Relaxed structures: Sc3SiC

In Sc3SiC, a fraction x of the Si atoms was replaced by Ge. Every composition used one cell of 10 atoms with 2 of these sites, and the atoms and the lattice relaxed.

Sc3SiC (Pm-3m), relaxed in mBEEF (VASP):
{"group": "Pm-3m", "cell": {"a": 4.425}, "sites": [["C", "1b", 0.5, 0.5, 0.5], ["Sc", "3c", 0, 0.5, 0.5], ["Si", "1a", 0, 0, 0]]}

Sc3SiC (Pm-3m), relaxed in TPSS (VASP):
{"group": "Pm-3m", "cell": {"a": 4.423}, "sites": [["C", "1b", 0.5, 0.5, 0.5], ["Sc", "3c", 0, 0.5, 0.5], ["Si", "1a", 0, 0, 0]]}

Sc6SiGeC2 (Fm-3m), relaxed in PBEsol (our DFT code):
{"group": "Fm-3m", "cell": {"a": 8.776}, "sites": [["C", "8c", 0.25, 0.25, 0.25], ["Ge", "4a", 0, 0, 0], ["Sc", "24d", 0, 0.25, 0.25], ["Si", "4b", 0, 0, 0.5]]}

Sc6SiGeC2 (Fm-3m), relaxed in mBEEF (VASP):
{"group": "Fm-3m", "cell": {"a": 8.877}, "sites": [["C", "8c", 0.25, 0.25, 0.25], ["Ge", "4a", 0, 0, 0], ["Sc", "24d", 0, 0.25, 0.25], ["Si", "4b", 0, 0, 0.5]]}

Sc6SiGeC2 (Fm-3m), relaxed in TPSS (VASP):
{"group": "Fm-3m", "cell": {"a": 8.857}, "sites": [["C", "8c", 0.25, 0.25, 0.25], ["Ge", "4a", 0, 0, 0], ["Sc", "24d", 0, 0.25, 0.25], ["Si", "4b", 0, 0, 0.5]]}

Sc6SiGeC2 (Fm-3m), relaxed in HSE06 (our DFT code):
{"group": "Fm-3m", "cell": {"a": 8.837}, "sites": [["C", "8c", 0.25, 0.25, 0.25], ["Ge", "4a", 0, 0, 0], ["Sc", "24d", 0, 0.25, 0.25], ["Si", "4b", 0, 0, 0.5]]}

Sc6SiGeC2 (Fm-3m), relaxed in LDA (CP2K):
{"group": "Fm-3m", "cell": {"a": 8.694}, "sites": [["C", "8c", 0.25, 0.25, 0.25], ["Ge", "4a", 0, 0, 0], ["Sc", "24d", 0, 0.25, 0.25], ["Si", "4b", 0, 0, 0.5]]}

Sc3GeC (Pm-3m), relaxed in r2SCAN (our DFT code):
{"group": "Pm-3m", "cell": {"a": 4.433}, "sites": [["C", "1b", 0.5, 0.5, 0.5], ["Ge", "1a", 0, 0, 0], ["Sc", "3c", 0, 0.5, 0.5]]}

Sc3GeC (Pm-3m), relaxed in PBEsol (our DFT code):
{"group": "Pm-3m", "cell": {"a": 4.396}, "sites": [["C", "1b", 0.5, 0.5, 0.5], ["Ge", "1a", 0, 0, 0], ["Sc", "3c", 0, 0.5, 0.5]]}

Sc3GeC (Pm-3m), relaxed in mBEEF (VASP):
{"group": "Pm-3m", "cell": {"a": 4.453}, "sites": [["C", "1b", 0.5, 0.5, 0.5], ["Ge", "1a", 0, 0, 0], ["Sc", "3c", 0, 0.5, 0.5]]}

Sc3GeC (Pm-3m), relaxed in TPSS (VASP):
{"group": "Pm-3m", "cell": {"a": 4.434}, "sites": [["C", "1b", 0.5, 0.5, 0.5], ["Ge", "1a", 0, 0, 0], ["Sc", "3c", 0, 0.5, 0.5]]}

Sc3GeC (Pm-3m), relaxed in HSE06 (our DFT code):
{"group": "Pm-3m", "cell": {"a": 4.427}, "sites": [["C", "1b", 0.5, 0.5, 0.5], ["Ge", "1a", 0, 0, 0], ["Sc", "3c", 0, 0.5, 0.5]]}
